Relaxed point defects in K4SbBi3O12 (R-3)

Each is one defect in a periodic cell, named by the atoms that it adds and removes. Nearby atoms may have rearranged, and its site needn't be the most stable one. Unless it was free, the lattice is the bulk crystal's, which may come from another functional.

K in place of one O atom (Bi12K17O47Sb4, charge -2, atomic moments summing to 0.8 μB), loosely relaxed in r2SCAN:
80
Lattice="-5.621 -9.7359 0 -11.2421 0 0 0 -6.4906 -12.1842" pbc="T T T"
K -14.144 -14.527 -11.757
K -8.299 -14.439 -11.677
K -5.46 -9.922 -11.739
K -11.418 -9.739 -11.621
O -4.075 -12.368 -10.87
O -7.071 -11.885 -10.646
O -3.111 -9.44 -10.482
O -6.005 -14.688 -10.403
O -9.114 -9.727 -10.354
O -6.681 -7.916 -10.352
O -9.821 -12.876 -10.266
O -12.321 -11.757 -10.28
O -12.123 -7.672 -10.272
O -9.418 -6.744 -10.258
O -3.801 -6.642 -10.35
O -12.013 -14.53 -10.237
Bi -5.582 -12.899 -9.371
Bi -8.586 -11.482 -9.253
Bi -14.131 -11.283 -9.281
Bi -5.584 -6.461 -9.234
Sb -11.072 -6.417 -9.158
Bi -8.399 -8.18 -9.066
Bi -2.637 -7.965 -9.066
Sb -11.391 -13.002 -9.018
O -10.301 -11.667 -7.997
O -7.858 -9.88 -7.954
O -10.153 -7.773 -7.956
O -1.466 -6.571 -7.977
O -10.479 -4.991 -7.963
O -12.923 -12.716 -7.863
O -7.538 -12.679 -7.93
O -4.394 -7.603 -7.897
O -5.141 -4.818 -7.935
O -13.492 -9.557 -7.812
O -7.156 -6.98 -7.846
K -11.207 -9.705 -6.636
K -5.655 -9.435 -6.598
K -8.248 -5.01 -6.603
K -2.943 -4.949 -6.64
K -5.611 -12.925 -6.233
K -8.656 -11.37 -5.678
K -13.751 -11.284 -5.647
K -11.262 -6.63 -5.618
K -5.558 -6.349 -5.614
O -3.275 -6.54 -4.368
O -11.599 -11.446 -4.295
O -15.294 -9.61 -4.275
O -9.553 -9.336 -4.33
O -12.335 -8.653 -4.346
O -6.567 -8.368 -4.25
O -8.988 -6.333 -4.292
O -12.347 -4.527 -4.26
O -6.701 -4.462 -4.267
O -3.949 -3.651 -4.296
O -6.327 -11.201 -4.21
O -9.543 -3.41 -4.239
Bi -14.04 -8.238 -3.188
Bi -8.39 -8.032 -3.155
Sb -5.548 -3.276 -3.158
Bi -11.156 -9.821 -2.963
Sb -5.641 -9.691 -3.045
Bi -2.82 -4.938 -3.001
Bi -8.397 -4.728 -2.975
Bi -11.289 -3.148 -2.993
O -4.519 -8.463 -1.96
O -4.669 -4.637 -1.987
O -7.225 -9.328 -1.909
O -13.426 -6.624 -1.898
O -7.149 -3.353 -1.935
O -4.851 -1.83 -1.939
O -12.939 -9.515 -1.848
O -10.03 -8.449 -1.808
O -7.923 -6.433 -1.819
O -1.742 -3.561 -1.776
O -10.746 -1.46 -1.836
O -10.103 -4.383 -1.733
K -5.659 -6.603 -0.61
K -11.221 -6.488 -0.419
K -8.496 -1.673 -0.402
K -2.734 -1.419 -0.447

K in place of one Bi atom (Bi11K17O48Sb4, charge -4), relaxed in r2SCAN:
80
Lattice="-5.621 -9.7359 0 -11.2421 0 0 0 -6.4906 -12.1842" pbc="T T T"
K -14.224 -14.629 -11.665
K -8.25 -14.453 -11.662
K -5.554 -9.924 -11.669
K -11.305 -9.667 -11.742
O -4.001 -12.477 -10.483
O -6.871 -11.936 -10.484
O -3.471 -6.722 -10.5
O -5.936 -14.701 -10.425
O -3.342 -9.539 -10.38
O -6.958 -8.315 -10.431
O -12.252 -14.101 -10.267
O -9.252 -9.875 -10.257
O -9.444 -6.855 -10.28
O -9.766 -12.951 -10.193
O -12.117 -7.83 -10.222
O -12.168 -11.439 -10.146
K -5.667 -6.48 -9.33
Bi -8.565 -11.545 -9.218
Bi -14.048 -11.178 -9.243
Sb -11.056 -6.512 -9.22
Bi -5.585 -13.024 -9.127
Sb -11.436 -12.962 -8.957
Bi -8.373 -8.285 -8.983
Bi -2.703 -7.866 -9.019
O -10.373 -4.936 -8.087
O -7.356 -12.892 -7.988
O -4.591 -11.531 -8.012
O -10.215 -7.81 -7.953
O -1.377 -6.484 -8.016
O -13.093 -12.472 -7.899
O -10.223 -11.734 -7.903
O -7.889 -10.084 -7.888
O -13.463 -9.644 -7.898
O -5.491 -4.564 -7.627
O -4.047 -7.496 -7.542
O -7.377 -7.327 -7.503
K -5.616 -9.429 -6.764
K -8.137 -4.965 -6.759
K -3.103 -5.016 -6.752
K -11.222 -9.767 -6.605
K -5.651 -6.452 -5.756
K -11.193 -6.387 -5.756
K -8.384 -11.519 -5.729
K -14.112 -11.341 -5.739
O -9.529 -9.528 -4.265
O -12.287 -8.442 -4.257
O -8.97 -6.467 -4.286
O -3.417 -6.467 -4.278
O -12.46 -4.51 -4.317
O -9.542 -3.587 -4.321
O -11.882 -11.414 -4.195
O -6.229 -11.206 -4.233
O -15.232 -9.542 -4.206
O -6.552 -8.428 -4.2
O -6.693 -4.531 -4.219
O -4.02 -3.512 -4.217
Bi -11.266 -3.203 -3.151
Bi -14.062 -8.142 -3.128
Bi -8.37 -8.144 -3.145
Sb -5.653 -3.243 -3.113
Bi -11.22 -9.787 -2.961
Sb -5.596 -9.736 -3.013
Bi -8.416 -4.847 -2.999
Bi -2.878 -4.848 -2.997
O -7.228 -9.461 -1.896
O -4.546 -8.467 -1.893
O -4.683 -4.548 -1.916
O -7.248 -3.447 -1.899
O -4.993 -1.781 -1.891
O -10.645 -1.565 -1.911
O -12.966 -9.432 -1.806
O -10.045 -8.433 -1.824
O -13.536 -6.522 -1.812
O -7.823 -6.522 -1.841
O -10.173 -4.523 -1.846
O -1.699 -3.514 -1.84
K -5.573 -6.54 -0.481
K -2.787 -1.551 -0.396
K -11.287 -6.502 -0.295
K -8.479 -1.684 -0.334

K in place of one Bi atom (Bi11K17O48Sb4, charge -2, atomic moments summing to 1.7 μB), loosely relaxed in r2SCAN:
80
Lattice="-5.621 -9.7359 0 -11.2421 0 0 0 -6.4906 -12.1842" pbc="T T T"
K -11.306 -9.678 -11.777
K -14.313 -14.616 -11.7
K -8.235 -14.385 -11.666
K -5.494 -10.008 -11.719
O -4.015 -12.454 -10.483
O -6.887 -11.944 -10.474
O -3.374 -6.666 -10.473
O -5.913 -14.71 -10.421
O -3.31 -9.516 -10.387
O -6.979 -8.514 -10.375
O -12.326 -14.046 -10.204
O -9.81 -12.897 -10.186
O -12.229 -11.473 -10.196
O -9.276 -9.871 -10.198
O -12.037 -7.858 -10.184
O -9.383 -6.848 -10.219
K -5.691 -6.535 -9.61
Bi -8.539 -11.548 -9.185
Bi -14.102 -11.164 -9.226
Sb -11.029 -6.492 -9.188
Bi -5.59 -13.03 -9.124
Sb -11.434 -12.846 -8.951
Bi -2.632 -7.873 -9.043
Bi -8.417 -8.299 -8.909
O -10.38 -4.915 -8.062
O -7.358 -12.883 -7.972
O -4.608 -11.529 -8.004
O -1.366 -6.5 -7.994
O -13.086 -12.449 -7.899
O -13.471 -9.638 -7.884
O -10.195 -7.758 -7.871
O -10.211 -11.767 -7.835
O -7.953 -10.08 -7.817
O -5.507 -4.636 -7.809
O -4.102 -7.513 -7.648
O -7.267 -7.29 -7.604
K -3.103 -5.018 -6.765
K -5.634 -9.45 -6.727
K -8.16 -4.978 -6.739
K -11.207 -9.746 -6.542
K -8.36 -11.538 -5.661
K -14.119 -11.348 -5.699
K -5.644 -6.463 -5.735
K -11.216 -6.362 -5.7
O -8.966 -6.484 -4.293
O -3.392 -6.469 -4.292
O -12.485 -4.471 -4.334
O -9.563 -3.622 -4.342
O -11.882 -11.406 -4.187
O -6.196 -11.196 -4.246
O -15.217 -9.516 -4.21
O -9.524 -9.539 -4.239
O -12.268 -8.432 -4.227
O -6.554 -8.426 -4.199
O -6.715 -4.527 -4.241
O -4.043 -3.534 -4.239
Bi -11.268 -3.192 -3.16
Bi -14.046 -8.133 -3.119
Bi -8.366 -8.15 -3.135
Sb -5.667 -3.253 -3.123
Sb -5.581 -9.729 -3.015
Bi -8.427 -4.857 -3.014
Bi -2.886 -4.842 -3.011
Bi -11.215 -9.793 -2.938
O -7.206 -9.442 -1.89
O -4.526 -8.467 -1.89
O -4.686 -4.565 -1.937
O -10.183 -4.522 -1.861
O -7.261 -3.469 -1.907
O -1.707 -3.507 -1.857
O -5.012 -1.801 -1.88
O -10.637 -1.569 -1.915
O -12.948 -9.404 -1.771
O -10.026 -8.461 -1.794
O -13.543 -6.503 -1.813
O -7.846 -6.514 -1.84
K -5.596 -6.544 -0.517
K -11.281 -6.511 -0.37
K -8.475 -1.694 -0.356
K -2.785 -1.52 -0.433

K in place of one Bi atom (Bi11K17O48Sb4, charge -3, atomic moments summing to 0.8 μB), loosely relaxed in r2SCAN:
80
Lattice="-5.621 -9.7359 0 -11.2421 0 0 0 -6.4906 -12.1842" pbc="T T T"
K -11.328 -9.668 -11.754
K -14.268 -14.603 -11.675
K -8.235 -14.399 -11.659
K -5.527 -9.977 -11.678
O -4.024 -12.445 -10.489
O -6.907 -11.943 -10.478
O -3.375 -6.68 -10.483
O -5.925 -14.701 -10.42
O -3.329 -9.508 -10.367
O -6.966 -8.406 -10.441
O -9.422 -6.841 -10.269
O -12.282 -14.118 -10.238
O -9.799 -12.932 -10.186
O -12.213 -11.466 -10.179
O -9.328 -9.88 -10.196
O -12.073 -7.855 -10.17
K -5.632 -6.54 -9.477
Bi -8.578 -11.538 -9.193
Bi -14.083 -11.163 -9.233
Sb -11.034 -6.496 -9.2
Bi -5.601 -13.016 -9.128
Sb -11.46 -12.923 -8.979
Bi -8.367 -8.284 -8.994
Bi -2.664 -7.866 -8.995
O -10.377 -4.906 -8.078
O -7.371 -12.879 -7.979
O -4.61 -11.52 -8.011
O -1.351 -6.488 -7.984
O -13.108 -12.486 -7.915
O -13.448 -9.661 -7.882
O -10.154 -7.75 -7.911
O -10.234 -11.813 -7.848
O -7.949 -10.064 -7.842
O -5.519 -4.613 -7.705
O -4.062 -7.48 -7.581
O -7.305 -7.287 -7.562
K -5.619 -9.42 -6.771
K -3.108 -5.022 -6.776
K -8.163 -4.981 -6.746
K -11.175 -9.745 -6.61
K -8.357 -11.534 -5.696
K -14.112 -11.346 -5.733
K -5.637 -6.463 -5.745
K -11.201 -6.367 -5.726
O -9.521 -9.539 -4.253
O -8.969 -6.481 -4.288
O -3.401 -6.467 -4.286
O -12.472 -4.486 -4.326
O -9.553 -3.603 -4.326
O -11.884 -11.412 -4.191
O -6.204 -11.204 -4.237
O -15.217 -9.529 -4.207
O -12.273 -8.436 -4.245
O -6.555 -8.43 -4.202
O -6.705 -4.535 -4.227
O -4.034 -3.524 -4.226
Bi -11.268 -3.201 -3.15
Bi -8.366 -8.151 -3.139
Bi -14.05 -8.134 -3.125
Sb -5.664 -3.25 -3.115
Bi -11.215 -9.792 -2.957
Sb -5.583 -9.731 -3.016
Bi -8.425 -4.856 -3.007
Bi -2.88 -4.845 -3.005
O -7.213 -9.453 -1.894
O -4.532 -8.463 -1.894
O -4.682 -4.558 -1.926
O -10.184 -4.532 -1.853
O -7.261 -3.465 -1.903
O -1.71 -3.504 -1.85
O -5.008 -1.79 -1.886
O -10.642 -1.569 -1.914
O -12.952 -9.413 -1.794
O -10.033 -8.453 -1.811
O -13.531 -6.509 -1.816
O -7.833 -6.519 -1.842
K -5.586 -6.543 -0.497
K -2.798 -1.531 -0.405
K -11.289 -6.527 -0.319
K -8.477 -1.687 -0.344

K in place of one Bi atom (Bi11K17O48Sb4, charge -1, atomic moments summing to 2.5 μB), loosely relaxed in r2SCAN:
80
Lattice="-5.621 -9.7359 0 -11.2421 0 0 0 -6.4906 -12.1842" pbc="T T T"
K -11.275 -9.741 -11.783
K -14.335 -14.608 -11.742
K -8.241 -14.47 -11.653
K -5.432 -10.01 -11.746
O -3.987 -12.479 -10.46
O -6.839 -11.941 -10.473
O -3.175 -9.595 -10.468
O -3.582 -6.757 -10.495
O -5.88 -14.707 -10.425
O -7.017 -8.58 -10.354
O -12.359 -13.864 -10.27
O -9.085 -9.8 -10.266
O -12.01 -7.799 -10.309
O -9.758 -12.908 -10.164
O -12.186 -11.57 -10.19
O -9.306 -6.818 -10.128
K -5.879 -6.431 -9.625
Bi -8.484 -11.546 -9.2
Bi -14.064 -11.215 -9.212
Bi -2.6 -7.907 -9.192
Sb -11.026 -6.488 -9.202
Bi -5.568 -13.038 -9.112
Sb -11.339 -12.9 -8.858
Bi -8.452 -8.289 -8.788
O -1.426 -6.521 -8.084
O -7.337 -12.886 -7.973
O -4.569 -11.542 -7.995
O -10.402 -4.947 -8.036
O -10.178 -11.634 -7.892
O -13.575 -9.568 -7.898
O -10.302 -7.836 -7.888
O -12.991 -12.386 -7.828
O -7.887 -10.082 -7.82
O -5.425 -4.672 -7.765
O -4.141 -7.541 -7.724
O -7.285 -7.254 -7.553
K -5.629 -9.48 -6.658
K -3.056 -5.016 -6.719
K -8.147 -4.916 -6.696
K -11.331 -9.788 -6.476
K -8.387 -11.52 -5.651
K -14.152 -11.371 -5.653
K -11.234 -6.374 -5.693
K -5.65 -6.418 -5.69
O -1.258 -4.455 -4.353
O -6.188 -11.182 -4.263
O -8.982 -6.485 -4.282
O -3.376 -6.473 -4.306
O -9.581 -3.636 -4.343
O -11.906 -11.402 -4.165
O -15.219 -9.491 -4.22
O -9.54 -9.535 -4.235
O -12.267 -8.433 -4.208
O -6.561 -8.413 -4.199
O -6.744 -4.518 -4.232
O -4.065 -3.529 -4.239
Bi -11.282 -3.186 -3.171
Bi -8.375 -8.151 -3.132
Bi -14.045 -8.125 -3.111
Sb -5.685 -3.256 -3.115
Sb -5.582 -9.717 -3.021
Bi -8.448 -4.858 -2.997
Bi -2.893 -4.836 -3.021
Bi -11.219 -9.801 -2.919
O -7.198 -9.429 -1.888
O -4.523 -8.468 -1.886
O -4.695 -4.577 -1.944
O -10.195 -4.497 -1.852
O -7.27 -3.482 -1.887
O -1.713 -3.507 -1.864
O -5.028 -1.812 -1.864
O -10.648 -1.563 -1.926
O -12.947 -9.394 -1.752
O -10.013 -8.499 -1.766
O -13.545 -6.491 -1.817
O -7.89 -6.52 -1.817
K -5.628 -6.551 -0.54
K -2.78 -1.518 -0.508
K -11.247 -6.516 -0.421
K -8.486 -1.677 -0.389

Bi in place of one O atom (Bi13K16O47Sb4, charge +1), loosely relaxed in r2SCAN:
80
Lattice="-5.621 -9.7359 0 -11.2421 0 0 0 -6.4906 -12.1842" pbc="T T T"
K -14.097 -14.571 -11.782
K -5.43 -9.802 -11.744
K -11.412 -9.62 -11.684
K -8.232 -14.555 -11.639
O -4.035 -12.322 -10.997
O -2.989 -9.42 -10.58
O -6.975 -11.757 -10.493
O -6.791 -7.897 -10.363
O -3.889 -6.702 -10.416
O -11.957 -14.491 -10.262
O -12.066 -11.699 -10.275
O -9.166 -9.739 -10.271
O -12.142 -7.544 -10.284
O -5.957 -14.595 -10.243
O -9.632 -12.967 -10.126
O -9.431 -6.582 -10.077
Bi -5.397 -12.746 -9.486
Bi -13.909 -11.211 -9.376
Bi -5.645 -6.489 -9.257
Bi -8.552 -11.453 -9.139
Bi -2.671 -7.934 -9.123
Sb -11.311 -13.04 -8.988
Bi -8.464 -8.159 -9.018
Sb -11.135 -6.386 -9.05
O -4.425 -7.637 -7.954
O -1.546 -6.544 -7.958
O -12.862 -12.641 -7.886
O -10.185 -11.803 -7.863
O -7.901 -9.877 -7.876
O -13.494 -9.547 -7.889
O -10.229 -7.764 -7.901
O -5.252 -4.89 -7.895
O -7.182 -7.022 -7.824
O -7.376 -12.659 -7.614
O -10.622 -5.005 -7.579
K -11.227 -9.788 -6.661
K -3.089 -4.973 -6.651
K -5.638 -9.48 -6.625
K -8.119 -4.969 -6.6
Bi -5.692 -13.101 -6.401
K -13.796 -11.22 -5.687
K -8.673 -11.332 -5.573
K -11.303 -6.78 -5.561
K -5.57 -6.471 -5.626
O -12.277 -4.302 -4.667
O -12.405 -8.748 -4.351
O -3.233 -6.549 -4.405
O -11.658 -11.481 -4.28
O -6.286 -11.188 -4.264
O -15.318 -9.549 -4.284
O -9.639 -9.318 -4.325
O -6.652 -8.393 -4.258
O -9.02 -6.37 -4.29
O -3.978 -3.663 -4.301
O -9.52 -3.461 -4.341
O -6.692 -4.557 -4.242
Bi -14.047 -8.248 -3.178
Sb -5.596 -3.306 -3.153
Sb -5.658 -9.661 -3.061
Bi -8.443 -8.065 -3.141
Bi -11.232 -3.108 -3.112
Bi -11.207 -9.855 -2.955
Bi -2.885 -4.958 -3.048
Bi -8.411 -4.789 -3.007
O -4.537 -8.416 -1.975
O -13.367 -6.592 -1.959
O -4.656 -4.637 -1.98
O -1.706 -3.573 -2
O -7.241 -9.339 -1.915
O -7.206 -3.423 -1.937
O -4.919 -1.851 -1.936
O -10.731 -1.469 -1.897
O -12.965 -9.506 -1.821
O -10.056 -8.52 -1.791
O -8 -6.468 -1.801
O -10.156 -4.403 -1.849
K -5.721 -6.576 -0.643
K -2.762 -1.449 -0.538
K -11.131 -6.499 -0.377
K -8.494 -1.697 -0.378

Bi in place of one O atom (Bi13K16O47Sb4, charge +3), loosely relaxed in r2SCAN:
80
Lattice="-5.621 -9.7359 0 -11.2421 0 0 0 -6.4906 -12.1842" pbc="T T T"
K -14.1 -14.641 -11.785
K -5.536 -9.759 -11.762
K -8.174 -14.606 -11.679
K -11.267 -9.443 -11.729
O -3.82 -12.292 -10.714
O -3.029 -9.448 -10.651
O -11.883 -14.462 -10.36
O -6.834 -11.728 -10.365
O -11.878 -11.622 -10.432
O -6.833 -7.846 -10.379
O -3.923 -6.729 -10.418
O -9.111 -9.744 -10.289
O -12.225 -7.545 -10.227
O -5.973 -14.547 -10.095
O -9.519 -12.987 -10.134
O -9.515 -6.607 -10.059
Bi -13.714 -11.168 -9.65
Bi -5.693 -6.469 -9.274
Bi -5.405 -12.765 -9.199
Sb -11.235 -13.037 -9.108
Bi -8.507 -11.431 -9.134
Bi -2.75 -7.928 -9.114
Bi -8.491 -8.154 -9.012
Sb -11.176 -6.405 -8.969
O -13.029 -12.594 -8.246
O -13.759 -9.806 -8.031
O -10.243 -11.781 -7.926
O -7.927 -9.851 -7.859
O -10.251 -7.79 -7.869
O -4.454 -7.61 -7.937
O -5.358 -4.835 -7.908
O -7.213 -6.976 -7.845
O -1.579 -6.686 -7.848
O -7.277 -12.606 -7.646
O -10.707 -4.983 -7.517
K -11.357 -9.791 -6.688
K -3.14 -4.954 -6.665
K -8.115 -4.888 -6.656
K -5.626 -9.526 -6.646
Bi -0.112 -3.409 -6.125
K -13.832 -11.278 -5.599
K -8.685 -11.245 -5.582
K -5.655 -6.509 -5.588
K -11.198 -6.827 -5.482
O -12.304 -4.442 -4.485
O -9.691 -9.24 -4.371
O -12.479 -8.739 -4.387
O -3.319 -6.518 -4.388
O -9.596 -3.535 -4.355
O -11.621 -11.439 -4.322
O -15.333 -9.579 -4.288
O -6.685 -8.523 -4.316
O -8.9 -6.372 -4.331
O -6.662 -4.474 -4.303
O -3.911 -3.593 -4.274
O -6.258 -11.33 -4.248
Bi -14.1 -8.222 -3.19
Bi -8.421 -8.089 -3.157
Sb -5.567 -3.252 -3.172
Sb -5.663 -9.707 -3.073
Bi -11.23 -9.802 -2.989
Bi -2.88 -4.945 -3.04
Bi -8.337 -4.814 -3.028
Bi -11.215 -3.171 -2.977
O -4.59 -8.413 -1.993
O -4.65 -4.583 -1.972
O -7.193 -3.405 -1.98
O -7.252 -9.404 -1.944
O -13.422 -6.584 -1.942
O -1.686 -3.632 -1.882
O -4.981 -1.789 -1.932
O -10.703 -1.475 -1.872
O -12.978 -9.455 -1.843
O -10.038 -8.502 -1.814
O -7.862 -6.494 -1.844
O -10.047 -4.429 -1.8
K -2.816 -1.474 -0.597
K -11.123 -6.51 -0.486
K -5.609 -6.511 -0.527
K -8.42 -1.68 -0.437

Bi in place of one O atom (Bi13K16O47Sb4, charge +5), loosely relaxed in r2SCAN:
80
Lattice="-5.621 -9.7359 0 -11.2421 0 0 0 -6.4906 -12.1842" pbc="T T T"
K -14.124 -14.657 -11.838
K -11.319 -9.726 -11.78
K -5.551 -9.749 -11.807
K -8.409 -14.469 -11.7
O -6.625 -11.771 -10.476
O -8.997 -9.695 -10.438
O -3.354 -9.622 -10.38
O -11.882 -14.671 -10.343
O -6.176 -14.667 -10.333
O -15.125 -12.742 -10.326
O -12.373 -11.822 -10.345
O -6.723 -7.972 -10.274
O -12.263 -7.766 -10.339
O -9.557 -6.766 -10.342
O -3.843 -6.728 -10.313
O -9.756 -12.615 -9.897
Bi -8.249 -11.271 -9.341
Sb -11.491 -13.159 -9.246
Bi -14.112 -11.284 -9.226
Bi -5.578 -6.608 -9.173
Sb -11.205 -6.489 -9.245
Bi -5.581 -13.073 -9.079
Bi -8.476 -8.06 -9.076
Bi -2.69 -8.061 -9.071
O -7.391 -12.604 -7.975
O -10.185 -7.674 -7.975
O -1.478 -6.786 -7.958
O -10.666 -5.003 -7.972
O -4.482 -11.689 -7.908
O -13.435 -9.791 -7.924
O -8.142 -9.807 -7.852
O -7.226 -6.815 -7.878
O -5.178 -4.686 -7.869
O -12.712 -12.539 -7.818
O -4.377 -7.676 -7.824
K -2.68 -5.017 -6.652
K -5.651 -9.667 -6.649
K -8.521 -4.923 -6.607
K -11.257 -9.425 -6.533
Bi -11.117 -12.833 -5.987
K -14.301 -11.288 -5.574
K -5.674 -6.682 -5.554
K -11.179 -6.363 -5.572
K -8.101 -11.276 -5.53
O -6.524 -4.302 -4.597
O -8.801 -6.519 -4.366
O -1.213 -4.399 -4.363
O -11.822 -11.433 -4.349
O -5.946 -11.222 -4.307
O -9.591 -9.498 -4.298
O -15.271 -9.351 -4.294
O -6.648 -8.618 -4.282
O -12.322 -8.388 -4.31
O -3.392 -6.34 -4.338
O -9.518 -3.696 -4.321
O -4.021 -3.371 -4.301
Bi -14.087 -8.055 -3.178
Bi -8.339 -8.211 -3.137
Bi -11.239 -3.175 -3.135
Sb -5.636 -3.193 -3.058
Bi -11.246 -9.668 -3.001
Sb -5.544 -9.733 -3.005
Bi -8.534 -4.959 -2.98
Bi -2.805 -4.805 -3.022
O -7.274 -3.561 -2.06
O -4.639 -4.497 -1.997
O -7.183 -9.467 -1.888
O -12.968 -9.366 -1.873
O -4.517 -8.442 -1.912
O -13.546 -6.473 -1.854
O -1.723 -3.429 -1.878
O -5.144 -1.694 -1.908
O -10.61 -1.569 -1.897
O -10.007 -8.439 -1.828
O -7.811 -6.542 -1.845
O -10.226 -4.561 -1.843
K -11.314 -6.56 -0.547
K -5.533 -6.525 -0.518
K -8.403 -1.637 -0.51
K -2.842 -1.482 -0.477

Bi in place of one O atom (Bi13K16O47Sb4, charge +2, atomic moments summing to 0.9 μB), loosely relaxed in r2SCAN:
80
Lattice="-5.621 -9.7359 0 -11.2421 0 0 0 -6.4906 -12.1842" pbc="T T T"
K -14.096 -14.619 -11.789
K -5.491 -9.786 -11.754
K -11.341 -9.526 -11.707
K -8.187 -14.577 -11.649
O -3.951 -12.339 -10.875
O -3.028 -9.406 -10.628
O -6.903 -11.752 -10.416
O -11.967 -11.671 -10.374
O -6.812 -7.875 -10.369
O -3.899 -6.694 -10.404
O -11.92 -14.486 -10.317
O -9.144 -9.746 -10.278
O -12.183 -7.537 -10.249
O -5.962 -14.564 -10.147
O -9.572 -12.991 -10.12
O -9.473 -6.596 -10.058
Bi -13.833 -11.207 -9.556
Bi -5.393 -12.75 -9.327
Bi -5.667 -6.481 -9.262
Sb -11.287 -13.041 -9.058
Bi -8.539 -11.447 -9.134
Bi -2.714 -7.932 -9.115
Bi -8.476 -8.164 -9.013
Sb -11.156 -6.397 -8.998
O -12.975 -12.634 -8.086
O -13.633 -9.68 -7.967
O -10.23 -11.797 -7.895
O -7.915 -9.874 -7.866
O -10.233 -7.776 -7.876
O -4.438 -7.613 -7.938
O -1.556 -6.625 -7.886
O -5.331 -4.859 -7.895
O -7.193 -7.016 -7.83
O -7.323 -12.635 -7.621
O -10.662 -4.989 -7.536
K -11.306 -9.786 -6.686
K -3.125 -4.96 -6.681
K -5.641 -9.488 -6.631
K -8.117 -4.943 -6.629
Bi -0.102 -3.395 -6.248
K -13.818 -11.255 -5.655
K -8.684 -11.295 -5.585
K -5.605 -6.479 -5.604
K -11.248 -6.799 -5.515
O -12.308 -4.379 -4.545
O -12.431 -8.744 -4.375
O -3.263 -6.527 -4.409
O -11.644 -11.464 -4.3
O -6.262 -11.253 -4.257
O -15.315 -9.553 -4.29
O -9.65 -9.291 -4.342
O -6.659 -8.445 -4.282
O -8.962 -6.375 -4.306
O -6.683 -4.517 -4.274
O -3.952 -3.634 -4.298
O -9.569 -3.501 -4.349
Bi -14.058 -8.223 -3.191
Sb -5.584 -3.285 -3.162
Sb -5.647 -9.673 -3.068
Bi -8.426 -8.078 -3.143
Bi -2.864 -4.943 -3.064
Bi -11.215 -9.831 -2.976
Bi -8.38 -4.801 -3.018
Bi -11.226 -3.131 -3.035
O -4.545 -8.406 -1.986
O -13.372 -6.572 -1.964
O -4.639 -4.614 -1.988
O -7.2 -3.42 -1.955
O -7.229 -9.361 -1.924
O -1.708 -3.581 -1.942
O -4.955 -1.825 -1.933
O -10.708 -1.462 -1.884
O -12.967 -9.476 -1.837
O -10.041 -8.52 -1.799
O -7.937 -6.476 -1.817
O -10.106 -4.413 -1.822
K -5.662 -6.539 -0.591
K -2.799 -1.441 -0.568
K -11.108 -6.511 -0.431
K -8.449 -1.686 -0.407

Bi in place of one O atom (Bi13K16O47Sb4, charge +4, atomic moments summing to 0.8 μB), loosely relaxed in r2SCAN:
80
Lattice="-5.621 -9.7359 0 -11.2421 0 0 0 -6.4906 -12.1842" pbc="T T T"
K -14.075 -14.651 -11.777
K -8.309 -14.584 -11.772
K -5.596 -9.744 -11.764
K -11.257 -9.53 -11.759
O -3.166 -9.522 -10.554
O -15.115 -12.425 -10.447
O -6.877 -11.759 -10.409
O -11.949 -11.631 -10.386
O -6.827 -7.805 -10.391
O -3.906 -6.739 -10.405
O -11.891 -14.445 -10.327
O -9.106 -9.697 -10.323
O -6.12 -14.69 -10.213
O -9.55 -12.939 -10.154
O -12.228 -7.73 -10.189
O -9.553 -6.65 -10.136
Bi -13.742 -11.175 -9.511
Bi -5.676 -6.451 -9.265
Bi -5.602 -12.963 -9.23
Bi -8.545 -11.372 -9.176
Sb -11.236 -13.026 -9.075
Bi -2.773 -7.949 -9.078
Bi -8.467 -8.117 -9.031
Sb -11.196 -6.482 -9.04
O -12.986 -12.574 -8.133
O -10.215 -11.767 -7.914
O -13.745 -9.779 -7.939
O -7.936 -9.829 -7.885
O -10.207 -7.729 -7.857
O -4.456 -7.589 -7.91
O -1.568 -6.663 -7.881
O -5.31 -4.826 -7.898
O -7.201 -6.956 -7.849
O -7.191 -12.544 -7.696
O -10.697 -4.87 -7.705
K -11.304 -9.754 -6.673
K -5.647 -9.492 -6.658
K -3.074 -4.906 -6.654
K -8.119 -4.906 -6.643
Bi -11.232 -3.28 -6.034
K -13.77 -11.249 -5.566
K -8.675 -11.25 -5.575
K -5.61 -6.486 -5.585
K -11.234 -6.782 -5.502
O -12.254 -4.387 -4.543
O -9.683 -9.24 -4.384
O -12.458 -8.73 -4.38
O -3.26 -6.51 -4.397
O -9.582 -3.516 -4.368
O -11.576 -11.431 -4.314
O -6.2 -11.365 -4.32
O -15.322 -9.57 -4.304
O -6.673 -8.518 -4.343
O -8.911 -6.359 -4.341
O -6.641 -4.467 -4.299
O -3.897 -3.592 -4.25
Bi -14.085 -8.226 -3.19
Bi -8.412 -8.09 -3.187
Sb -5.562 -3.24 -3.155
Sb -5.655 -9.699 -3.1
Bi -11.211 -9.791 -2.98
Bi -2.903 -4.958 -3.016
Bi -8.308 -4.826 -3.033
Bi -11.204 -3.188 -2.967
O -7.271 -9.456 -1.999
O -4.589 -8.421 -2.005
O -4.661 -4.58 -1.95
O -7.206 -3.388 -1.985
O -13.461 -6.586 -1.904
O -7.822 -6.51 -1.87
O -1.678 -3.652 -1.892
O -4.973 -1.78 -1.911
O -10.715 -1.476 -1.901
O -12.964 -9.444 -1.838
O -10.031 -8.468 -1.832
O -10.03 -4.452 -1.817
K -11.162 -6.505 -0.484
K -5.599 -6.539 -0.533
K -8.442 -1.651 -0.452
K -2.793 -1.516 -0.545
